Relaxed structures: amorphous SiO2/HfO2 with an oxide layer of 50% Bi and 50% Na

Each slab has the added oxide between SiO2 below and HfO2 above. Learned potentials melted, quenched and relaxed it. DFT then relaxed only its middle, for up to 12 steps.

A slab (Bi4Hf24Na4O104Si24), relaxed in r2SCAN:
160
Lattice="10.5 0 0 0 10.5 0 0 0 29" pbc="T T F"
O 8.751 1.072 5.273
O 0.899 1.515 5.39
O 9.747 3.645 5.481
O 7.981 8.925 5.551
O 6.188 0.344 5.751
O 3.649 1.097 5.805
O 9.071 6.394 5.757
Si 9.928 2.061 5.861
Si 7.746 10.481 5.99
O 7.373 4.471 6.129
Si 8.949 4.845 6.262
Si 2.13 1.106 6.388
Si 8.864 7.868 6.432
O 10.311 8.581 6.511
Si 5.07 1.144 6.603
O 5.533 2.681 6.769
O 1.906 10.106 6.965
Si 6.373 3.944 7.28
O 9.815 1.931 7.49
O 2.064 2.247 7.522
O 8.029 0.079 7.596
O 5.334 5.141 7.621
Si 0.784 9.171 7.648
O 9.45 4.824 7.819
O 8.181 7.773 7.917
O 4.922 0.519 8.103
O 1.421 7.861 8.334
Si 9.256 0.728 8.429
O 7.304 3.575 8.573
O 10.433 10.126 8.66
O 3.167 4.187 8.77
Si 4.35 5.271 8.889
Si 2.384 2.801 8.985
Si 8.431 4.617 9.047
O 3.718 6.763 8.969
Si 8.234 7.414 9.538
Si 4.661 0.907 9.625
O 7.618 5.903 9.553
Si 2.339 7.355 9.603
O 3.173 1.587 9.725
O 5.637 2.169 9.821
O 8.726 1.249 9.865
O 9.478 3.906 9.968
O 1.308 3.026 10.207
O 5.115 4.767 10.284
O 1.531 6.115 10.254
O 9.658 7.093 10.324
O 7.448 8.569 10.289
O 4.709 10.267 10.711
Si 5.812 3.402 10.822
O 2.583 8.366 10.874
O 7.415 3.432 11.118
Si 0.06 3.583 11.05
Si 8.339 2.061 11.213
Si 0.291 6.418 11.279
Na 2.628 0.611 11.676
O 9.789 2.436 11.948
Bi 6.205 9.055 11.934
O 0.164 4.915 11.953
O 7.368 1.147 12.152
O 5.171 2.906 12.251
O 6.05 6.937 12.376
O 0.724 7.436 12.433
Si 2.092 8.348 12.512
Na 4.471 5.232 13.137
O 1.767 9.766 13.11
Si 6.282 1.998 13.152
O 3.211 7.583 13.449
O 8.446 6.531 13.636
Si 6.831 6.831 13.818
O 5.537 0.808 13.914
O 7.157 3.054 13.921
Na 9.8 3.587 14.281
O 6.81 8.44 14.279
O 6.211 5.588 14.639
O 0.221 5.815 14.778
O 3.016 5.466 14.939
Si 9.251 6.393 15.068
Si 3.254 7.093 15.063
Na 0.493 9.026 15.086
Bi 7.318 10.182 15.53
Bi 3.979 1.024 15.665
Hf 7.028 3.982 15.752
O 4.613 7.488 15.794
O 8.536 2.538 15.936
O 1.96 7.609 15.925
O 9.179 7.803 15.869
O 8.543 5.252 15.956
O 5.237 2.658 16.114
Hf 1.481 5.28 16.244
O 5.366 10.043 16.248
O 0.839 3.428 16.278
Bi 9.905 2.288 17.437
O 7.41 9.151 17.392
Hf 5.403 8.27 17.487
O 2.933 5.963 17.689
O 3.763 1.236 17.809
O 6.733 4.044 17.752
O 0.192 6.29 17.751
O 0.151 9.016 17.8
O 7.051 1.205 17.931
O 6.894 6.817 17.891
O 3.451 8.922 17.856
Hf 8.864 7.673 17.98
Hf 5.486 2.382 18.221
Hf 1.812 7.791 18.169
O 9.337 3.774 18.701
O 1.709 3.97 19.214
Hf 6.721 5.375 19.293
O 5.442 9.288 19.259
O 4.984 3.927 19.441
Hf 3.336 5.072 19.45
Hf 3.506 10.382 19.378
Hf 7.21 10.362 19.386
Hf 0.079 5.072 19.453
O 8.781 8.997 19.521
Hf 0.117 10.263 19.517
O 8.714 6.269 19.701
O 1.821 9.095 19.743
O 1.69 1.064 19.806
O 5.109 6.45 19.816
O 8.919 1.043 19.884
O 5.256 1.204 19.914
O 1.738 6.508 19.903
O 3.49 0.005 21.515
O 6.994 0.003 21.516
O 10.489 0.01 21.518
O 3.488 5.253 21.52
O 6.99 5.254 21.518
O 10.496 5.26 21.523
O 3.491 2.531 21.712
O 6.993 2.53 21.712
O 10.492 2.538 21.709
O 3.491 7.779 21.714
O 6.993 7.78 21.713
O 10.493 7.786 21.712
Hf 1.739 1.419 21.998
Hf 5.241 1.417 22
Hf 8.743 1.418 22.001
Hf 1.741 6.667 22.006
Hf 5.241 6.666 22.003
Hf 8.743 6.669 22.002
Hf 3.491 4.002 23.103
Hf 6.992 4.002 23.101
Hf 10.492 4.003 23.104
Hf 3.492 9.253 23.1
Hf 6.993 9.253 23.101
Hf 10.493 9.256 23.102
O 1.74 0.048 23.471
O 5.241 0.046 23.472
O 8.74 0.046 23.476
O 1.74 2.854 23.527
O 5.242 2.854 23.526
O 8.744 2.854 23.529
O 1.742 5.297 23.483
O 5.24 5.295 23.476
O 8.739 5.296 23.473
O 1.742 8.107 23.53
O 5.242 8.105 23.526
O 8.743 8.105 23.529

A slab (Bi4Hf24Na4O104Si24), relaxed in r2SCAN:
160
Lattice="10.5 0 0 0 10.5 0 0 0 30" pbc="T T F"
O 8.5 3.417 5.476
O 6.526 1.433 5.994
Si 7.221 2.867 6.395
O 3.839 0.305 6.564
O 5.876 3.805 6.608
Si 9.366 3.855 6.865
Si 5.399 0.698 6.96
O 9.153 5.465 7.018
O 0.466 3.497 7.085
O 6.089 9.77 7.228
O 1.533 9.385 7.415
Si 2.679 0.043 7.712
O 8.234 2.994 7.748
O 3.312 3.668 7.709
O 7.688 7.738 7.806
O 1.906 1.447 7.943
Si 4.943 3.433 7.919
Si 1.785 3.06 8.01
Si 8.811 6.591 8.139
O 5.182 1.82 8.151
O 10.291 7.312 8.331
Si 6.584 8.789 8.396
Si 1.046 8.331 8.594
O 2.461 7.602 9.037
O 5.242 8.067 9.018
O 5.672 4.279 9.099
O 3.459 9.999 9.058
O 8.081 5.749 9.336
O 7.314 9.8 9.444
O 1.367 3.552 9.507
Si 3.756 8.474 9.589
O 0.505 9.265 9.808
Si 6.983 4.715 10.031
O 7.839 3.39 10.497
Si 1.606 3.63 11.102
Si 7.338 9.81 11.057
O 3.843 8.23 11.21
O 6.386 5.441 11.34
Si 10.412 9.09 11.288
O 8.859 9.543 11.412
O 3.149 3.981 11.485
O 1.374 2.13 11.64
O 6.477 8.539 11.599
O 6.736 0.608 11.819
O 0.748 4.737 11.897
Na 2.172 6.59 11.856
Si 8.348 3.099 12.013
O 0.083 7.679 11.984
O 9.346 1.825 12.095
O 0.607 10.235 12.189
Si 5.035 8.533 12.323
Si 0.315 1.271 12.482
O 4.533 2.02 12.499
O 9.002 4.495 12.584
Si 3.809 3.416 12.878
Si 5.585 0.9 12.963
O 7.075 2.985 13.007
O 4.741 9.971 12.969
Bi 6.693 5.056 13.389
Si 10.391 5.111 13.38
O 5.136 7.356 13.444
O 4.67 4.552 13.555
O 1.327 5.943 13.924
O 2.66 3.062 13.998
Bi 9.368 8.268 13.98
O 0.614 1.393 14.074
O 9.404 6.207 14.276
O 6.012 1.056 14.512
O 0.088 3.868 14.488
O 0.936 8.498 14.596
Si 1.243 2.765 14.674
Si 1.613 7.062 15.042
Si 4.776 7.251 15.046
O 3.198 7.223 15.08
O 5.428 8.494 15.836
Si 6.615 1.741 15.863
O 8.203 1.615 15.96
O 5.378 6.021 15.978
O 6.073 3.266 16.061
O 9.308 8.716 16.119
O 1.435 2.536 16.271
O 2.39 10.061 16.464
Bi 3.434 1.284 16.61
O 1.129 7.019 16.604
Hf 0.668 9.147 16.739
Na 9.396 6.341 16.88
O 5.919 0.847 17.084
Bi 9.861 2.602 17.166
Na 8.211 10.288 17.187
Hf 5.719 4.519 17.561
Hf 5.795 7.6 17.597
O 10.46 0.583 17.721
O 7.201 6.042 17.956
Na 2.369 5.538 18.222
O 4.12 3.66 18.381
O 0.312 4.292 18.44
O 7.079 8.901 18.366
O 4.592 6.281 18.581
O 3.686 1.039 18.705
O 7.303 3.626 18.686
O 4.472 8.84 18.661
O 0.487 8.857 18.705
Hf 5.536 0.166 19.016
O 7.496 0.548 19.563
Hf 0.431 0.337 19.726
O 1.702 1.907 19.955
O 9.606 1.964 19.991
Hf 7.575 5.584 19.956
Hf 3.656 2.717 20.061
O 9.04 7.157 20.113
Hf 0.454 3.545 20.226
O 2.343 6.982 20.189
Hf 4.277 7.641 20.229
O 5.491 1.819 20.323
Hf 7.47 2.458 20.314
O 6.314 7.126 20.34
Hf 7.677 8.82 20.261
Hf 0.625 7.871 20.401
O 2.334 4.231 20.743
O 1.824 9.627 20.736
O 6.128 4.399 20.778
O 9.097 4.399 20.784
O 5.709 9.507 20.781
O 9.505 9.671 20.77
O 0.527 3.096 22.392
O 4.025 3.088 22.394
O 7.521 3.092 22.396
O 0.525 8.345 22.393
O 4.026 8.34 22.385
O 7.526 8.344 22.389
O 0.527 0.372 22.579
O 4.027 0.367 22.587
O 7.528 0.371 22.582
O 0.525 5.622 22.59
O 4.025 5.614 22.581
O 7.527 5.618 22.584
Hf 2.273 4.503 22.876
Hf 5.776 4.499 22.875
Hf 9.276 4.506 22.877
Hf 2.276 9.754 22.871
Hf 5.777 9.753 22.871
Hf 9.277 9.755 22.872
Hf 0.528 1.839 23.974
Hf 4.026 1.837 23.978
Hf 7.527 1.837 23.977
Hf 0.527 7.092 23.978
Hf 4.027 7.087 23.968
Hf 7.527 7.09 23.972
O 2.272 3.131 24.35
O 9.278 3.131 24.347
O 2.278 8.383 24.344
O 5.775 8.382 24.343
O 9.276 8.384 24.345
O 2.275 0.689 24.4
O 5.779 0.69 24.399
O 9.277 0.689 24.4
O 5.772 3.132 24.354
O 2.278 5.941 24.401
O 5.776 5.941 24.395
O 9.274 5.942 24.406

A slab (Bi4Hf24Na4O104Si24), relaxed in r2SCAN:
160
Lattice="10.5 0 0 0 10.5 0 0 0 29" pbc="T T F"
O 1.021 2.878 5.386
O 8.848 3.365 5.366
O 9.662 0.844 5.516
O 8.934 8.699 5.513
O 3.728 3.622 5.551
O 1.872 5.429 5.573
O 8.555 5.945 5.595
O 6.349 4.383 5.848
O 5.6 1.878 5.854
Si 10.038 2.383 5.906
Si 2.183 3.877 5.981
Si 7.954 4.515 6.112
O 3.03 7.819 6.2
Si 8.817 10.15 6.248
Si 5.149 3.364 6.299
Si 9.135 7.288 6.315
O 4.617 9.996 6.368
O 7.244 10.468 6.365
Si 1.817 6.752 6.528
O 0.26 7.228 6.492
Si 5.798 0.552 6.744
Si 4.233 8.568 7.035
O 5.679 7.827 7.23
Na 1.573 0.967 7.273
O 10.024 2.492 7.534
O 2.139 3.711 7.602
O 8.171 4.303 7.727
O 8.223 7.359 7.673
O 9.385 9.998 7.749
O 4.959 3.397 7.927
O 2.187 6.271 8.039
O 5.723 0.973 8.326
Si 6.803 7.678 8.399
Si 9.48 3.697 8.475
O 3.749 8.803 8.549
O 1.15 9.013 8.546
O 0.044 4.913 8.578
Si 1.66 4.864 8.634
Si 10.202 9.527 9.03
Si 5.567 2.416 9.081
O 2.552 0.82 9.197
O 6.345 6.425 9.334
Si 2.553 9.576 9.426
O 7.104 8.892 9.464
O 6.928 2.883 9.659
O 2.193 3.867 9.893
O 9.59 8.279 9.903
O 10.023 0.301 10.046
O 9.276 3.266 9.985
Si 2.808 2.217 10.217
O 4.429 2.333 10.231
Si 8.148 8.477 10.686
O 2.474 9.183 10.925
Si 7.92 3.277 11.04
Si 6.425 6.105 10.975
O 6.954 4.624 11.25
O 7.835 1.566 11.39
O 7.614 7.179 11.441
Si 9.134 0.612 11.451
O 2.262 1.922 11.653
O 5.047 6.369 11.736
O 8.476 9.632 11.78
Bi 0.37 3.231 12.13
Na 0.562 8.998 12.095
O 8.802 3.602 12.423
O 10.249 1.106 12.493
Na 5.861 1.488 12.624
Bi 3.875 7.739 13.01
Bi 3.424 3.825 13.81
O 2.48 6.121 13.752
O 1.609 8.507 13.931
Na 2.216 0.41 13.951
O 1.405 3.114 14.005
O 4.148 1.655 14.195
O 6.429 3.012 14.212
Si 1.481 7.094 14.691
O 10.448 6.493 14.845
O 4.935 7.973 14.78
O 6.063 5.506 14.966
Si 6.969 4.215 15.13
O 8.545 4.675 15.432
Bi 0.169 2.41 15.719
O 8.025 7.294 15.713
Hf 5.252 2.09 15.75
Si 9.18 6.198 15.812
O 3.848 3.842 15.854
O 6.554 0.631 16.14
Hf 6.037 7.113 16.181
O 2.08 7.151 16.17
O 1.739 1.068 16.256
O 6.683 3.448 16.602
O 1.151 4.002 16.56
O 9.55 5.827 17.404
O 6.077 8.892 17.407
Si 6.993 10.258 17.421
O 4.196 2.102 17.613
O 4.38 6.341 17.59
O 8.538 9.845 17.646
O 9.334 2.596 17.652
Hf 2.753 4.098 17.653
O 6.902 5.897 17.808
O 3.414 9.409 17.895
Hf 2.538 0.743 18.041
Hf 8.062 4.235 17.951
Hf 2.613 7.505 18.003
O 0.748 8.03 18.642
O 1.78 2.635 18.735
O 1.81 5.649 18.675
O 6.311 0.505 18.776
O 0.789 0.315 18.895
Hf 10.415 6.178 19.237
Hf 9.774 9.44 19.165
Hf 10.355 2.206 19.304
O 6.655 3.814 19.34
Hf 5.489 5.906 19.277
Hf 5.049 9.209 19.298
Hf 5.25 2.337 19.372
O 4.059 4.094 19.54
O 9.409 4.262 19.644
O 6.198 7.675 19.724
O 3.885 0.695 19.81
O 9.08 7.614 19.804
O 3.68 7.654 19.807
O 9.035 0.747 19.861
O 5.03 2.417 21.429
O 10.277 2.414 21.409
O 5.027 5.915 21.428
O 10.277 5.909 21.413
O 5.03 9.411 21.427
O 10.277 9.415 21.411
O 2.501 2.413 21.616
O 7.748 2.41 21.613
O 2.503 5.909 21.618
O 7.748 5.912 21.606
O 2.504 9.414 21.617
O 7.749 9.41 21.603
Hf 3.618 0.664 21.91
Hf 8.866 0.661 21.89
Hf 3.619 4.161 21.914
Hf 8.866 4.162 21.891
Hf 3.62 7.662 21.911
Hf 8.868 7.661 21.891
Hf 1.025 2.411 22.999
Hf 6.284 2.409 23.01
Hf 1.029 5.908 23.001
Hf 6.285 5.91 23.007
Hf 1.029 9.412 22.998
Hf 6.286 9.408 23.006
O 2.174 0.661 23.431
O 4.989 0.664 23.382
O 7.432 0.655 23.424
O 10.233 0.666 23.364
O 2.177 4.158 23.435
O 4.99 4.165 23.387
O 7.433 4.162 23.424
O 10.235 4.16 23.366
O 2.175 7.661 23.428
O 4.989 7.662 23.387
O 7.434 7.661 23.422
O 10.236 7.662 23.365

A slab (Bi4Hf24Na4O104Si24), relaxed in r2SCAN:
160
Lattice="10.5 0 0 0 10.5 0 0 0 29" pbc="T T F"
O 0.058 4.29 5.198
O 0.013 8.662 5.19
O 9.067 2.102 5.306
O 8.322 10.027 5.269
O 1.52 6.485 5.441
O 8.272 7.332 5.464
O 2.578 8.879 5.53
O 6.614 1.457 5.588
O 2.605 4.09 5.563
O 8.034 4.657 5.66
Si 9.034 8.709 5.839
Si 8.101 0.973 5.942
Si 9.26 3.594 5.867
Si 1.323 4.971 5.938
Si 1.286 8.006 5.918
O 4.25 2.17 6.047
O 4.821 10.1 5.953
O 4.728 7.453 6.084
Si 5.319 1.043 6.443
O 4.949 4.838 6.386
Si 3.943 8.838 6.38
Si 3.852 3.66 6.475
Si 8.076 6.075 6.467
Si 5.199 6.271 7.09
O 6.773 6.34 7.351
O 9.481 3.463 7.484
O 9.29 6.03 7.549
O 1.049 8.034 7.531
O 9.126 8.83 7.464
O 8.233 0.871 7.565
O 1.112 4.947 7.566
O 5.707 0.946 8.033
O 3.523 3.583 8.035
O 3.565 8.89 7.959
Si 10.117 4.784 8.188
O 4.507 6.543 8.537
Si 10.39 8.672 8.466
O 0.185 10.284 8.574
Si 7.152 0.854 8.784
O 1.491 1.993 8.812
Si 3.785 7.865 9.239
Si 2.755 2.931 9.29
O 7.556 2.342 9.442
Si 0.6 0.901 9.611
O 9.675 4.394 9.719
O 3.757 1.835 9.931
O 7.463 10.223 9.875
O 10.319 8.118 9.975
O 2.514 7.657 10.123
Si 8.846 3.02 10.166
O 5.005 8.421 10.23
O 9.934 1.811 10.317
O 2.252 3.925 10.487
O 1.125 10.449 10.89
Si 0.305 9.052 11.245
Si 4.408 1.691 11.38
O 5.726 2.621 11.412
Si 7.857 10.084 11.453
O 4.808 0.15 11.597
O 8.259 3.444 11.649
Si 5.184 9.07 11.678
O 9.332 9.55 11.778
Na 2.599 6.448 11.899
O 6.821 8.978 12.043
O 7.685 0.983 12.201
Si 7.082 2.484 12.267
Bi 1.479 3.101 12.322
O 3.372 2.153 12.544
O 0.94 8.241 12.504
Na 7.968 7.102 12.924
O 4.517 8.42 12.983
O 1.621 4.834 13.39
O 6.687 2.776 13.789
Bi 2.879 0.137 14.1
Si 0.537 8.21 14.13
O 5.617 0.236 14.423
O 9.517 7.833 14.378
O 6.363 6.757 14.462
O 0.992 9.633 14.8
Si 6.417 1.571 14.922
O 1.563 7.202 14.944
Hf 5.501 8.595 14.867
O 3.958 4.963 15.032
O 2.087 1.794 15.066
Hf 2.101 5.268 15.314
O 7.952 1.293 15.37
O 3.643 9.121 15.529
Hf 5.612 5.566 15.893
O 5.553 2.37 16.025
Bi 9.056 10.137 16.043
O 7.02 9.108 16.137
Na 9.148 6.652 16.272
Na 8.886 3.26 16.529
O 0.98 4.207 16.559
O 5.237 7.359 16.669
Hf 2.172 8.421 16.851
O 7.049 4.788 17.019
Bi 1.764 2.031 17.184
O 10.195 1.423 17.279
O 2.334 6.317 17.29
O 0.225 8.361 17.388
O 2.365 10.354 17.575
O 4.521 4.671 17.771
Hf 5.714 2.909 17.92
Hf 6.516 8.444 18.032
O 7.595 2.144 18.104
O 9.426 4.923 18.165
O 8.203 7.38 18.22
O 8.399 9.919 18.224
O 3.574 8.277 18.401
Hf 0.86 5.218 18.552
O 4.307 1.714 18.664
Hf 3.944 6.245 18.882
Hf 9.03 1.18 19
Hf 7.716 5.514 18.968
Hf 3.816 10.268 18.985
O 5.931 6.763 19.135
O 5.792 9.937 19.141
Hf 9.739 8.514 19.16
O 1.341 3.496 19.358
O 6.532 3.92 19.598
O 0.237 10.156 19.614
O 0.033 6.84 19.682
O 2.282 6.048 19.946
O 7.791 1.054 20.63
O 3.013 9.763 20.731
O 10.244 1.711 20.756
O 10.094 4.808 21.007
O 7.838 5.915 21.007
O 4.421 5.129 21.123
O 8.01 8.745 21.063
O 5.326 8.503 21.204
Hf 0.929 3.297 21.369
Hf 5.913 3.61 21.39
Hf 1.215 10.452 21.404
O 5.218 1.688 21.544
Hf 6.355 10.349 21.472
Hf 0.821 6.559 21.626
O 0.363 8.528 21.74
O 2.242 1.848 21.896
Hf 6.493 7.032 22.151
Hf 8.912 1.533 22.314
O 7.546 3.029 22.436
O 1.857 4.754 22.375
Hf 8.701 4.841 22.532
Hf 3.701 8.668 22.607
O 6.423 5.104 22.838
O 2.404 7.082 22.833
Hf 9.085 8.812 22.773
O 10.233 0.084 22.925
Hf 3.711 5.341 22.938
Hf 3.828 1.439 22.977
O 10.009 3.222 22.957
O 9.784 6.501 23.017
O 7.735 10.49 22.98
O 2.506 10.231 23.137
O 5.019 10.249 23.098
O 4.789 7.054 23.371
O 4.158 3.389 23.452
O 7.552 7.79 23.544

A slab (Bi4Hf24Na4O104Si24), relaxed in r2SCAN:
160
Lattice="10.5 0 0 0 10.5 0 0 0 29" pbc="T T F"
O 4.976 3.59 5.394
O 7.311 4.863 5.445
O 5.118 6.359 5.454
O 6.064 8.851 5.506
O 5.819 0.955 5.595
O 8.28 0.032 5.726
O 8.697 2.614 5.7
O 0.345 1.408 5.772
O 3.318 1.573 5.872
Si 5.746 4.946 5.91
Si 4.845 2.131 6.146
O 3.46 8.271 6.109
Si 6.719 10.214 6.13
O 9.864 5.05 6.203
Si 5.002 7.804 6.183
Si 9.296 1.217 6.276
Si 8.514 4.124 6.257
Si 1.825 1.175 6.45
O 1.703 10.051 6.455
O 1.164 7.209 6.661
Si 2.095 8.552 6.936
Si 0.31 5.913 7.235
O 5.679 4.941 7.543
O 1.847 2.175 7.738
O 5.481 2.404 7.656
O 7.958 3.794 7.754
O 5.318 7.782 7.783
O 6.62 9.999 7.768
O 9.252 0.925 7.905
O 1.253 4.799 7.967
Si 6.4 3.652 8.227
O 9.771 6.56 8.26
O 2.117 8.838 8.534
Si 1.799 3.466 8.716
Na 3.852 6.202 8.731
Si 5.643 9.071 8.717
O 3.373 3.958 8.95
O 8.858 8.914 8.934
O 4.357 10.012 9.035
Si 9.027 0.007 9.232
Si 9.571 7.53 9.52
Si 2.841 9.949 9.626
O 5.907 3.723 9.78
O 7.778 0.554 10.13
O 2.442 0.912 10.061
O 6.205 8.422 10.073
O 10.335 0.037 10.186
O 1.207 3.12 10.164
O 0.547 7.608 10.187
Si 4.332 3.849 10.29
O 8.675 6.761 10.584
O 4.19 5.396 10.904
O 2.726 8.979 10.903
O 3.764 2.67 11.196
Si 2.064 2.233 11.345
Si 1.504 8.064 11.393
Si 6.087 8.34 11.707
Si 7.588 0.547 11.759
Si 0.024 10.493 11.809
O 7.899 4.655 11.892
Si 8.298 6.231 12.077
O 2.212 6.82 12.147
O 4.63 7.763 12.102
O 1.136 1.058 12.165
Si 3.808 6.333 12.221
O 6.482 9.881 12.182
O 7.172 2.018 12.271
O 0.56 9.015 12.33
O 9.022 0.125 12.422
O 7.046 7.253 12.393
O 1.927 3.236 12.683
Si 7.852 3.392 12.949
O 9.309 6.446 13.295
O 9.314 2.96 13.433
O 4.066 5.593 13.582
O 6.872 3.885 14.124
Bi 0.608 3.554 14.345
Na 0.362 7.901 14.267
Bi 4.843 3.692 14.578
Bi 6.834 10.334 15.335
Bi 8.284 6.551 15.395
Na 3.81 7.108 15.39
O 9.171 8.408 15.68
Na 2.494 0.163 15.79
O 5.513 1.471 15.763
O 0.711 1.911 15.841
O 10.011 5.339 15.788
O 5.53 8.785 15.76
O 5.072 5.135 15.976
O 1.435 8.684 16.102
Hf 0.054 8.474 17.387
O 6.877 10.384 17.451
O 3.969 3.178 17.617
O 9.12 3.306 17.614
Hf 0.026 1.831 17.713
O 6.452 3.43 17.716
O 6.476 6.816 17.665
O 9.077 6.844 17.675
O 3.974 7.049 17.672
O 4.146 10.366 17.687
O 9.738 10.415 17.697
Hf 5.431 1.644 17.835
Hf 10.246 5.112 17.787
Hf 5.413 8.6 17.824
Hf 5.276 5.125 17.944
O 1.127 6.533 18.106
O 1.13 3.718 18.23
O 1.703 1.355 18.758
O 1.603 8.868 18.923
Hf 2.792 3.187 19.16
Hf 7.847 3.348 19.224
Hf 2.699 7.082 19.162
Hf 2.897 10.329 19.25
Hf 8.197 10.348 19.16
O 6.846 1.525 19.338
Hf 7.837 6.915 19.254
O 6.8 8.723 19.325
O 3.732 5.11 19.507
O 6.711 5.132 19.517
O 9.372 1.649 19.649
O 9.292 5.096 19.643
O 4.115 1.612 19.686
O 4.106 8.619 19.689
O 9.303 8.598 19.661
O 2.904 3.368 21.325
O 8.155 3.364 21.324
O 2.907 6.861 21.32
O 8.154 6.866 21.32
O 2.904 10.377 21.317
O 8.153 10.376 21.316
O 0.18 3.366 21.523
O 5.43 3.363 21.514
O 0.177 6.863 21.517
O 5.428 6.859 21.52
O 0.177 10.367 21.513
O 5.427 10.362 21.517
Hf 4.311 1.613 21.806
Hf 9.561 1.616 21.808
Hf 4.312 5.109 21.811
Hf 9.563 5.113 21.811
Hf 4.317 8.611 21.807
Hf 9.564 8.616 21.804
Hf 1.648 3.364 22.911
Hf 6.895 3.36 22.906
Hf 1.649 6.863 22.902
Hf 6.9 6.86 22.905
Hf 1.648 10.368 22.901
Hf 6.9 10.365 22.902
O 0.495 1.613 23.335
O 2.938 1.616 23.279
O 5.744 1.613 23.331
O 8.187 1.613 23.281
O 0.499 5.117 23.337
O 2.939 5.115 23.283
O 5.747 5.109 23.336
O 8.187 5.115 23.279
O 0.502 8.616 23.325
O 2.941 8.617 23.272
O 5.752 8.611 23.332
O 8.191 8.617 23.273

A slab (Bi4Hf24Na4O104Si24), relaxed in r2SCAN:
160
Lattice="10.5 0 0 0 10.5 0 0 0 30" pbc="T T F"
O 4.485 0.013 5.247
O 4.401 7.62 5.309
O 4.502 2.638 5.793
Si 3.951 9.093 5.845
O 2.312 8.982 5.887
O 3.802 5.15 5.989
Si 5.057 1.201 6.244
O 6.688 1.162 6.409
O 2.048 3.235 6.621
Si 3.596 3.694 6.637
Si 4.222 6.594 6.59
O 0.42 6.954 7.024
Si 1.615 8.083 7.096
O 10.227 4.294 7.246
O 8.996 0.065 7.295
O 5.656 6.439 7.332
O 4.698 9.013 7.309
O 8.428 6.353 7.522
O 2.917 7.122 7.505
Si 7.608 0.792 7.725
Si 0.862 3.185 7.721
O 4.47 0.941 7.761
Si 9.959 5.845 7.762
O 0.477 1.61 7.904
O 0.916 9.347 7.897
Si 10.395 0.1 8.158
O 4.059 3.789 8.185
Si 6.963 6.134 8.224
O 6.933 4.547 8.515
Si 5.059 10.08 8.457
O 8.03 2.126 8.596
O 6.671 10.283 8.623
O 1.39 3.783 9.148
Si 7.237 3.267 9.402
O 10.228 5.808 9.363
O 6.875 7.033 9.571
Si 4.322 3.319 9.744
O 10.028 10.381 9.745
O 4.265 9.715 9.751
O 5.818 2.649 9.887
Si 0.774 4.885 10.171
O 3.365 2.158 10.386
O 8.161 3.754 10.601
O 4.28 4.616 10.717
O 0.838 8.288 10.846
O 1.85 5.87 10.868
Si 0.358 9.848 11.034
O 1.686 0.268 11.102
Si 6.816 7.321 11.176
O 3.425 7.961 11.306
Si 4.454 9.201 11.273
O 0.136 4.08 11.421
Si 1.961 7.35 11.515
O 5.952 8.687 11.472
Si 2.94 1.149 11.576
Si 9.15 3.51 11.84
O 8.274 7.607 11.769
O 6.099 6.078 11.898
O 4.137 0.113 12.044
O 9.206 1.959 12.221
Si 4.96 4.965 12.194
O 10.082 9.809 12.46
Na 6.308 1.769 12.644
O 2.513 1.972 12.905
O 5.375 3.68 12.985
O 8.631 4.486 13.018
Na 1.763 4.321 13.168
O 3.842 5.731 13.184
O 1.792 7.212 13.152
Bi 9.334 8.043 13.487
O 4.121 8.377 13.946
Si 3.251 7.033 13.996
Bi 9.467 1.075 14.209
Si 2.661 1.781 14.544
O 7.713 2.457 14.511
Si 8.529 3.896 14.547
O 8.338 9.538 14.532
O 10.106 3.447 14.816
O 3.936 0.876 14.926
O 2.659 3.311 15.099
Na 4.692 4.399 15.086
O 1.281 1.207 15.213
O 7.849 5.012 15.433
O 2.982 6.637 15.542
Bi 4.068 9.445 15.901
O 6.012 10.049 16.172
Hf 0.983 3.111 16.405
O 7.082 7.563 16.443
Bi 6.191 1.724 16.473
Hf 7.982 9.332 16.668
O 8.306 0.988 16.842
O 9.91 8.793 16.947
Na 0.91 10.409 17.124
O 4.926 5.297 17.178
Hf 7.318 5.811 17.218
O 1.629 4.806 17.408
O 9.728 3.391 17.466
Hf 3.153 6.252 17.536
O 6.984 3.614 17.65
O 1.437 1.968 17.891
O 4.28 2.596 17.91
O 9.174 6.153 17.991
O 3.044 10.338 18.061
O 1.738 7.601 18.199
O 4.292 7.817 18.519
O 6.465 0.981 18.585
Hf 8.302 2.391 18.707
O 8.063 9.017 18.709
Hf 0.068 4.744 18.8
Hf 9.944 7.984 18.826
Hf 5.291 3.998 18.905
Hf 2.971 1.577 19.125
O 6.533 5.882 19.133
Hf 2.766 8.924 19.458
O 3.951 5.417 19.79
O 0.748 9.235 19.928
O 9.454 3.485 19.961
O 0.188 6.372 19.951
Hf 7.143 10.354 19.997
O 8.842 0.826 20.052
O 6.689 3.08 20.117
O 1.482 4.004 20.144
Hf 5.341 7.058 20.175
O 4.106 2.874 20.527
O 3.635 0.133 20.592
O 1.473 1.319 20.613
O 6.411 8.68 20.86
O 9.175 8.099 20.967
O 3.559 7.952 21.144
Hf 0.262 2.73 21.373
Hf 2.959 4.456 21.494
Hf 10.336 9.775 21.762
Hf 5.705 2.76 21.899
Hf 10.451 6.313 21.91
O 6.282 6.43 21.89
O 6.5 0.673 21.97
O 1.955 6.044 22.114
Hf 2.859 0.953 22.349
O 10.049 4.378 22.396
Hf 7.721 7.996 22.431
O 10.007 1.21 22.492
O 2.107 2.881 22.522
O 4.741 4.505 22.623
O 7.529 3.084 22.687
O 1.573 10.008 22.653
O 0.487 7.919 22.901
Hf 2.578 8.077 22.904
O 8.663 9.675 23.048
O 8.785 6.418 23.137
O 4.575 1.695 23.173
Hf 8.297 1.334 23.607
Hf 5.382 6.218 23.646
O 3.695 9.809 23.605
Hf 5.615 10.26 23.587
Hf 8.421 4.461 23.822
O 6.18 8.289 23.757
O 3.628 6.949 24.149
O 6.767 5.219 24.621
O 9.019 2.805 24.726
O 6.855 0.641 24.777
